Relaxed surfaces of SnO2 (Pbcn)

Miller indices refer to the conventional cell with roughly a = 4.7 Å, b = 5.7 Å, c = 5.2 Å. A slab's termination, or an adsorbate's site, needn't be the most stable one. Unless it was free, the lattice is the bulk crystal's, which may come from another functional.

A (001) slab (16 O and 8 Sn atoms), relaxed in r2SCAN:
24
Lattice="4.7313 0 0 0 5.7445 0 0 0 23.9304" pbc="T T F"
O 3.316 0.336 7.121
O 3.781 3.208 7.121
Sn 2.574 1.905 8.045
Sn 4.523 4.777 8.045
O 0.974 0.681 8.78
O 1.392 3.553 8.78
O 3.459 2.233 9.845
O 3.638 5.105 9.845
Sn 0.044 0.925 10.645
Sn 2.322 3.797 10.645
O 1.284 2.243 11.542
O 1.081 5.115 11.542
O 3.65 0.629 12.389
O 3.447 3.502 12.389
Sn 2.409 1.947 13.285
Sn 4.688 4.819 13.285
O 1.093 0.64 14.085
O 1.273 3.512 14.085
O 3.339 2.191 15.151
O 3.758 5.064 15.151
Sn 0.208 0.968 15.885
Sn 2.157 3.84 15.885
O 0.95 2.537 16.809
O 1.416 5.409 16.809

A (031) slab (48 O and 24 Sn atoms), relaxed in r2SCAN:
72
Lattice="4.7313 0 0 0 16.7324 0 0 0 25.991" pbc="T T F"
O 0.935 1.429 7.251
O 1.496 15.01 7.55
O 1.297 12.148 8.045
O 3.535 4.301 8.102
Sn 2.019 0.022 8.235
Sn 4.654 2.733 8.322
O 0.76 9.15 8.344
O 1.187 6.269 8.823
Sn 2.197 13.676 8.925
O 3.309 1.412 9.006
Sn 0.141 10.888 9.042
O 3.371 15.406 9.275
O 1.286 3.265 9.659
Sn 2.447 5.015 9.674
Sn 0.212 7.772 9.676
O 3.644 12.435 9.749
O 1.108 0.399 10.005
O 3.626 9.536 10.069
O 1.004 14.13 10.515
O 3.556 6.543 10.553
Sn 2.34 1.893 10.829
O 1.092 11.227 10.822
O 3.534 3.582 10.917
Sn 4.568 15.792 10.87
O 1.349 8.208 11.3
O 1.414 5.278 11.56
Sn 4.673 12.739 11.648
Sn 2.437 9.919 11.651
O 3.556 0.593 11.758
O 3.528 14.419 12.011
O 1.08 2.253 12.339
Sn 2.467 6.819 12.396
Sn 0.066 4.032 12.456
O 3.427 11.459 12.563
O 0.969 16.091 12.655
O 3.528 8.538 12.785
O 1.203 13.115 13.206
O 3.762 5.561 13.336
O 1.305 10.194 13.428
Sn 4.666 0.888 13.535
Sn 2.264 14.833 13.595
O 3.651 2.667 13.652
O 1.204 7.234 13.981
O 1.175 4.327 14.233
Sn 0.058 8.914 14.343
Sn 2.295 11.733 14.34
O 3.318 16.374 14.431
O 3.382 13.444 14.691
O 1.197 1.338 15.074
Sn 0.163 5.86 15.121
Sn 2.391 3.027 15.162
O 3.639 10.425 15.169
O 1.175 15.11 15.438
O 3.727 7.522 15.476
O 1.106 12.117 15.922
O 3.623 4.521 15.986
O 1.088 9.217 16.242
O 3.445 1.655 16.332
Sn 4.519 13.881 16.315
Sn 2.284 16.637 16.317
O 1.36 6.247 16.716
Sn 4.59 10.765 16.949
O 1.423 3.508 16.985
Sn 2.534 7.976 17.066
O 3.544 15.383 17.168
O 3.971 12.503 17.647
Sn 0.078 2.187 17.669
Sn 2.712 4.898 17.756
O 1.197 0.619 17.889
O 3.434 9.505 17.946
O 3.235 6.642 18.441
O 3.796 3.491 18.74

A (032) slab (56 O and 28 Sn atoms), relaxed in r2SCAN:
84
Lattice="4.7313 0 0 0 19.4672 0 0 0 25.8142" pbc="T T F"
O 0.621 17.329 6.974
O 1.411 0.906 7.364
O 1.664 3.826 7.633
Sn 0.177 18.997 8.006
O 1.042 6.804 8.096
Sn 4.537 15.94 8.137
O 3.44 14.383 8.182
O 0.746 9.718 8.343
Sn 2.284 2.211 8.623
Sn 2.228 5.363 8.731
O 3.464 17.56 8.706
O 1.269 12.736 8.791
O 3.719 0.829 9.092
Sn 0.135 8.084 9.323
O 3.524 3.784 9.407
Sn 0.157 11.25 9.429
O 1.293 15.758 9.452
O 3.447 6.655 9.813
O 1.06 18.761 9.824
Sn 2.362 13.96 9.903
O 3.612 9.654 10.096
O 1.103 2.163 10.278
Sn 2.356 17.284 10.358
O 1.299 5.188 10.541
O 3.659 12.491 10.566
O 3.485 15.602 10.832
Sn 4.718 0.552 11.035
Sn 4.709 3.722 11.04
O 1.314 8.062 10.985
O 1.108 11.069 11.236
O 1.116 13.971 11.636
O 3.446 18.536 11.565
Sn 2.422 6.447 11.723
Sn 2.444 9.624 11.734
O 3.623 2.091 11.789
O 1.29 17.08 12.092
O 3.688 4.976 12.285
Sn 0.002 12.355 12.399
Sn 0.017 15.52 12.433
O 3.524 7.993 12.484
O 1.277 0.471 12.623
O 1.101 3.505 12.82
O 3.466 10.876 12.994
O 3.643 13.911 13.191
O 1.158 6.388 13.33
Sn 2.368 2.027 13.415
Sn 2.382 18.329 13.381
O 1.322 9.406 13.529
O 3.656 16.769 13.722
O 1.258 12.291 14.025
Sn 0.078 4.758 14.08
Sn 0.056 7.935 14.092
O 3.481 0.411 14.178
O 1.081 15.313 14.249
O 3.473 3.312 14.578
O 3.679 6.319 14.829
Sn 2.344 10.66 14.774
Sn 2.353 13.829 14.779
O 1.119 18.247 14.982
O 1.293 1.891 15.248
O 3.664 9.193 15.273
O 3.469 12.219 15.536
Sn 4.721 16.565 15.456
O 1.246 4.728 15.718
Sn 4.728 0.422 15.911
O 1.081 7.727 16.002
O 3.426 15.088 15.991
Sn 2.523 3.132 16.385
O 1.158 10.598 16.407
O 3.659 18.091 16.362
Sn 2.501 6.298 16.491
O 1.354 13.553 16.722
O 3.635 1.645 17.023
Sn 4.594 9.018 17.083
O 1.098 16.289 17.108
Sn 4.65 12.171 17.191
O 3.112 4.664 17.471
O 1.074 -0.001 17.632
O 3.408 7.578 17.718
Sn 2.171 17.908 17.677
Sn 2.543 14.852 17.808
O 4.029 10.555 18.181
O 3.777 13.476 18.45
O 2.986 16.52 18.84

A (011) slab (24 O and 12 Sn atoms), relaxed in r2SCAN:
36
Lattice="4.7313 0 0 0 7.7744 0 0 0 25.4011" pbc="T T F"
O 1.727 0.446 6.924
O 3.596 5.08 7.594
Sn 2.522 6.64 7.813
O 1.01 3.375 7.851
Sn 2.203 1.893 8.25
O 3.622 0.331 8.655
O 1.037 6.219 9.08
Sn 4.702 4.404 9.22
O 3.397 2.878 9.615
O 1.29 1.298 9.976
Sn 4.703 7.564 10.256
O 3.577 5.821 10.426
O 1.215 4.058 10.912
Sn 2.337 2.337 11.397
O 3.606 0.77 11.682
O 1.037 7.021 11.919
Sn 2.313 5.434 11.984
O 3.419 3.711 12.45
O 1.053 1.941 12.951
Sn 4.678 0.218 13.417
O 3.403 6.405 13.482
O 1.24 4.882 13.719
Sn 4.703 3.315 14.004
O 3.58 1.594 14.489
O 1.212 7.605 14.975
Sn 2.337 5.862 15.145
O 3.655 4.354 15.425
O 1.031 2.774 15.786
Sn 2.336 1.248 16.181
O 3.403 7.208 16.321
O 1.256 5.321 16.746
Sn 4.569 3.759 17.151
O 3.376 2.277 17.55
Sn 0.156 6.786 17.588
O 1.23 0.573 17.808
O 4.092 5.206 18.477

A (211) slab (48 O and 24 Sn atoms), relaxed in r2SCAN:
72
Lattice="7.7744 0 0 -0.7149 9.0728 0 0 0 26.1117" pbc="T T F"
O 6.203 3.998 6.849
O 5.855 0.248 6.913
Sn 5.724 2.135 7.551
O 0.232 6.934 7.736
O 3.159 7.114 7.74
O 3.75 3.09 7.767
Sn 7.157 5.226 8.042
O 7.488 2.25 8.432
Sn 3.757 5.026 8.394
O 5.399 6.173 8.43
Sn 4.75 8.199 8.572
O 4.891 1.077 9.131
O 1.915 5.251 9.111
Sn 1.622 7.516 9.073
O 2.004 0.479 9.304
Sn 3.336 2.023 9.853
O 7.223 4.561 9.905
O 6.342 8.561 9.871
Sn 0.173 1.357 10.101
O 4.3 3.911 10.097
O 3.397 7.646 10.209
O 1.61 2.825 10.538
O 0.691 6.839 10.817
Sn 1.209 4.789 10.986
O 6.433 2.226 11.278
Sn 5.843 4.23 11.37
O 5.486 6.224 11.483
Sn 6.872 7.72 11.735
O 3.7 1.347 11.755
O 0.756 0.469 11.907
O 2.799 5.286 12.104
Sn 3.726 7.141 12.14
O -0.168 4.476 12.469
O 5.132 8.602 12.533
Sn 5.478 1.491 12.924
O 4.907 3.531 13.035
O 2.152 8.009 13.077
Sn 2.296 0.976 13.187
O 1.927 2.938 13.579
O -0.546 7.065 13.642
Sn 3.333 4.399 13.971
O 4.26 6.254 14.008
O 7.019 1.998 14.204
O 4.075 1.12 14.357
Sn 0.188 3.82 14.377
O 1.573 5.316 14.628
Sn 1.216 7.31 14.741
O 1.342 0.241 14.833
Sn 5.851 6.751 15.125
O 6.368 4.701 15.294
O 5.45 8.715 15.573
O 3.662 3.894 15.903
Sn 7.602 1.11 16.01
O 2.759 7.629 16.014
O 0.718 2.979 16.24
O -0.164 6.979 16.207
Sn 4.438 0.445 16.259
O 5.77 1.989 16.807
O 2.883 1.39 16.981
Sn 5.438 4.024 17.039
O 5.145 6.289 17.001
Sn 2.309 3.341 17.54
O 0.287 0.218 17.68
O 1.661 5.368 17.682
Sn 3.303 6.514 17.717
Sn -0.098 6.315 18.069
O 3.31 8.45 18.344
O 3.9 4.426 18.372
O 6.827 4.606 18.376
Sn 2.05 0.333 18.561
O 1.92 2.22 19.199
O 0.856 7.542 19.263
